Relaxed crystal structures

K2FeP2O7 (P-421m), relaxed in r2SCAN+U:
{"group": "P-42_1m", "cell": {"a": 8.118, "c": 5.512}, "sites": [["K", "4e", 0.1656, 0.6656, 0.4897], ["Fe", "2a", 0, 0, 0], ["P", "4e", 0.3666, 0.8666, 0.0389], ["O", "2c", 0, 0.5, 0.8627], ["O", "4e", 0.3644, 0.8644, 0.7675], ["O", "8f", 0.0763, 0.2068, 0.8385]]}

CsFeMo2O8 (P-3m1), relaxed in r2SCAN+U:
{"group": "P-3m1", "cell": {"a": 5.795, "c": 15.356}, "sites": [["Cs", "2d", "1/3", "2/3", 0.1117], ["Fe", "2c", 0, 0, 0.3143], ["Mo", "2d", "1/3", "2/3", 0.4163], ["Mo", "2d", "1/3", "2/3", 0.803], ["O", "2d", "1/3", "2/3", 0.5274], ["O", "2d", "1/3", "2/3", 0.9176], ["O", "6i", 0.1634, 0.8366, 0.7723], ["O", "6i", 0.1667, 0.8333, 0.3756]]}

LaFeMoO6 (P21/m), relaxed in r2SCAN+U:
{"group": "P2_1/m", "cell": {"a": 5.434, "b": 5.412, "c": 7.989, "beta": 90.43}, "sites": [["La", "2e", 0.2478, 0.25, 0.4971], ["Fe", "2e", 0.7441, 0.25, 0.2467], ["Mo", "2e", 0.7526, 0.25, 0.7837], ["O", "2e", 0.6972, 0.25, 0.9983], ["O", "2e", 0.8027, 0.25, 0.4936], ["O", "4f", 0.0156, 0.5054, 0.2434], ["O", "4f", 0.4951, 0.5104, 0.2934]]}

LaFeMoO6 (P21/m), relaxed in r2SCAN:
{"group": "P2_1/m", "cell": {"a": 5.428, "b": 5.405, "c": 7.992, "beta": 90.48}, "sites": [["La", "2e", 0.2484, 0.25, 0.4965], ["Fe", "2e", 0.7421, 0.25, 0.2481], ["Mo", "2e", 0.7534, 0.25, 0.7858], ["O", "2e", 0.6971, 0.25, 1.0002], ["O", "2e", 0.8029, 0.25, 0.4924], ["O", "4f", 0.0169, 0.5047, 0.2428], ["O", "4f", 0.4961, 0.5108, 0.2934]]}

AcFeMoO6 (P4/nmm), relaxed in r2SCAN+U:
{"group": "P4/nmm", "origin": 2, "cell": {"a": 5.458, "c": 8.176}, "sites": [["Fe", "2c", 0.25, 0.25, 0.2543], ["Ac", "2a", 0.75, 0.25, 0], ["Mo", "2c", 0.25, 0.25, 0.7125], ["O", "2c", 0.25, 0.25, 0.0119], ["O", "2c", 0.25, 0.25, 0.5001], ["O", "8j", 0.0108, 0.0108, 0.7664]]}

LaFeMoO6 (P3), relaxed in r2SCAN+U:
{"group": "P3", "cell": {"a": 5.198, "c": 5.145}, "sites": [["La", "1a", 0, 0, 0], ["Fe", "1b", "1/3", "2/3", 0.4751], ["Mo", "1c", "2/3", "1/3", 0.5013], ["O", "3d", 0.3844, 0.015, 0.276], ["O", "3d", 0.6336, 0.0123, 0.6982]]}

LaFeMoO6 (C2/m), relaxed in r2SCAN+U:
{"group": "C2/m", "cell": {"a": 7.649, "b": 7.691, "c": 7.994, "beta": 89.49}, "sites": [["La", "4g", 0, 0.2527, 0], ["Fe", "4i", 0.2449, 0, 0.2531], ["Mo", "4i", 0.747, 0, 0.2839], ["O", "4i", 0.2907, 0, 0.0072], ["O", "4i", 0.2128, 0, 0.5018], ["O", "4i", 0.5096, 0, 0.272], ["O", "4i", 0.9927, 0, 0.199], ["O", "8j", 0.2534, 0.2601, 0.2273]]}
